Relaxed structures: Fm-3m Al(100) on P21/c MoO2(010)

10 cells of Al(100) on 3 of MoO2(010), with [01-1] along [001]; the film is strained by +2.1% and +0.1% in the plane and −1.1% along its normal. The learned potential PET-MAD placed the film on the substrate, for up to three pairs of terminations. DFT then relaxed up to 6 Å on each side of the interface, with the rest of the substrate held and the rest of the film rigid, and the same atoms of each slab alone.

The interface (Al60Mo30O60), relaxed in r2SCAN+rVV10:
150
Lattice="2.8352 4.8711 0 -13.7662 4.8711 0 0 0 38.4" pbc="T T F"
O -13.605 4.881 7.535
O -8.071 4.881 7.535
O -2.537 4.881 7.535
O -6.389 2.703 7.829
O -0.855 2.703 7.829
O -9.087 7.574 7.829
Mo -0.628 1.095 8.882
Mo -8.861 5.966 8.882
Mo -3.327 5.966 8.882
Mo -7.501 3.765 8.978
Mo -1.967 3.765 8.978
Mo -10.199 8.637 8.978
O -2.299 1.939 9.747
O -10.531 6.81 9.747
O -4.997 6.81 9.747
O -9.241 4.236 9.812
O -3.707 4.236 9.812
O 1.826 4.236 9.812
O -5.081 1.832 10.204
O 0.453 1.832 10.204
O -7.78 6.703 10.204
O -11.867 4.432 10.276
O -6.333 4.432 10.276
O -0.8 4.432 10.276
Mo -3.473 1.383 11.297
Mo -11.706 6.254 11.297
Mo -6.172 6.254 11.297
Mo -4.78 3.479 11.358
Mo 0.754 3.479 11.358
Mo -7.478 8.35 11.358
O -10.13 5.311 12.239
O -4.597 5.311 12.239
O 0.937 5.311 12.239
O -3.148 3.035 12.352
O -11.38 7.906 12.352
O -5.846 7.906 12.352
O -6.026 2.874 12.745
O -0.492 2.874 12.745
O -12.81 5.456 12.658
O -7.276 5.456 12.658
O -1.742 5.456 12.658
O -8.725 7.745 12.745
Mo -0.669 1.039 13.7
Mo -8.901 5.91 13.7
Mo -3.368 5.91 13.7
Mo -7.563 3.832 13.776
Mo -2.03 3.832 13.776
Mo -10.262 8.703 13.776
O -2.231 1.975 14.696
O -4.923 6.849 14.679
O -10.453 6.861 14.662
O -9.216 4.266 14.763
O -3.682 4.257 14.787
O 1.86 4.271 14.798
O -5.1 1.82 15.124
O 0.441 1.844 15.106
O -7.791 6.709 15.092
O -11.867 4.431 15.185
O -6.332 4.4 15.219
O -0.814 4.408 15.242
Mo -3.456 1.386 16.147
Mo -11.662 6.274 16.09
Mo -6.161 6.253 16.127
Mo -4.746 3.477 16.18
Mo 0.759 3.48 16.212
Mo -7.471 8.366 16.166
O -4.632 5.32 17.129
O -10.142 5.352 17.059
O -3.117 3.006 17.227
O 0.912 5.317 17.183
O -11.342 7.875 17.2
O -5.854 7.883 17.205
O -7.3 5.485 17.531
O -12.741 5.497 17.552
O -1.754 5.48 17.633
O -8.689 7.836 17.605
O -0.419 2.859 17.709
O -5.951 2.949 17.84
Mo -0.605 1.06 18.525
Mo -8.918 6.002 18.502
Mo -3.414 5.829 18.585
Mo -10.303 8.741 18.591
Mo -2.073 3.823 18.729
Mo -7.739 3.879 18.711
O -2.321 1.747 19.621
Al -5.36 3.308 19.575
O 1.554 4.129 19.586
O -5.257 6.713 19.583
O -3.864 4.147 19.668
O -9.587 4.38 19.707
O -10.564 6.873 19.714
Al -0.039 4.908 20.04
Al -8.132 8.24 20.237
Al -6.677 5.771 20.275
Al -11.635 7.8 20.88
Al -1.205 2.338 20.958
Al -12.849 5.335 20.982
Al -9.444 5.856 20.953
Al -2.438 5.763 21.107
Al -4.682 7.497 21.129
Al -6.894 6.882 22.785
Al -9.42 8.167 22.823
Al -3.324 1.458 22.856
Al -8.278 4.454 22.943
Al 1.885 4.908 22.871
Al -4.427 5.365 22.906
Al 0.495 2.497 22.994
Al -5.691 2.986 22.962
Al -2 3.893 22.988
Al -10.945 5.769 23.01
Al -1.445 1.955 24.927
Al -3.88 3.44 24.921
Al -10.248 3.88 24.867
Al -0.058 4.422 24.895
Al -6.378 4.907 24.879
Al -12.781 5.333 24.912
Al -2.489 5.89 24.898
Al -8.846 6.343 24.89
Al -4.944 7.312 24.854
Al -11.328 7.801 24.886
Al -3.385 1.474 26.89
Al 0.502 2.448 26.89
Al -5.855 2.935 26.89
Al -1.968 3.909 26.89
Al -8.325 4.396 26.89
Al 1.92 4.883 26.89
Al -4.437 5.37 26.89
Al -10.794 5.858 26.89
Al -6.907 6.832 26.89
Al -9.377 8.293 26.89
Al -1.441 1.96 28.885
Al -3.911 3.421 28.885
Al -10.268 3.908 28.885
Al -0.023 4.395 28.885
Al -6.38 4.883 28.885
Al -12.737 5.37 28.885
Al -2.493 5.857 28.885
Al -8.85 6.344 28.885
Al -4.963 7.318 28.885
Al -11.32 7.805 28.885
Al -3.384 1.471 30.898
Al 0.504 2.446 30.898
Al -5.853 2.933 30.898
Al -1.966 3.907 30.898
Al -8.323 4.394 30.898
Al 1.921 4.881 30.898
Al -4.436 5.368 30.898
Al -10.793 5.855 30.898
Al -6.905 6.83 30.898
Al -9.375 8.291 30.898

The strained slab of Fm-3m Al(100) alone (Al60), relaxed in r2SCAN+rVV10:
60
Lattice="2.8352 4.8711 0 -13.7662 4.8711 0 0 0 23.04" pbc="T T F"
Al -1.438 1.977 6.51
Al -3.908 3.438 6.51
Al -10.265 3.925 6.51
Al -0.02 4.413 6.51
Al -6.378 4.9 6.51
Al -12.735 5.387 6.51
Al -2.49 5.874 6.51
Al -8.847 6.361 6.51
Al -4.96 7.335 6.51
Al -11.317 7.822 6.51
Al -3.384 1.491 8.523
Al 0.504 2.465 8.523
Al -5.853 2.952 8.523
Al -1.966 3.926 8.523
Al -8.323 4.413 8.523
Al 1.921 4.901 8.523
Al -4.436 5.388 8.523
Al -10.793 5.875 8.523
Al -6.905 6.849 8.523
Al -9.375 8.31 8.523
Al -1.441 1.977 10.517
Al -3.911 3.438 10.517
Al -10.268 3.925 10.517
Al -0.024 4.412 10.517
Al -6.381 4.899 10.517
Al -12.738 5.386 10.517
Al -2.493 5.874 10.517
Al -8.85 6.361 10.517
Al -4.963 7.335 10.517
Al -11.32 7.822 10.517
Al -3.385 1.49 12.521
Al 0.502 2.465 12.521
Al -5.855 2.952 12.521
Al -1.967 3.926 12.521
Al -8.325 4.413 12.521
Al 1.92 4.9 12.521
Al -4.437 5.387 12.521
Al -10.794 5.874 12.521
Al -6.907 6.848 12.521
Al -9.377 8.31 12.521
Al -1.441 1.977 14.517
Al -3.91 3.438 14.517
Al -10.268 3.925 14.517
Al -0.023 4.412 14.517
Al -6.38 4.899 14.517
Al -12.737 5.386 14.517
Al -2.493 5.873 14.517
Al -8.85 6.361 14.517
Al -4.963 7.335 14.517
Al -11.32 7.822 14.517
Al -3.383 1.488 16.53
Al 0.504 2.462 16.53
Al -5.853 2.949 16.53
Al -1.966 3.924 16.53
Al -8.323 4.411 16.53
Al 1.922 4.898 16.53
Al -4.436 5.385 16.53
Al -10.793 5.872 16.53
Al -6.905 6.846 16.53
Al -9.375 8.308 16.53
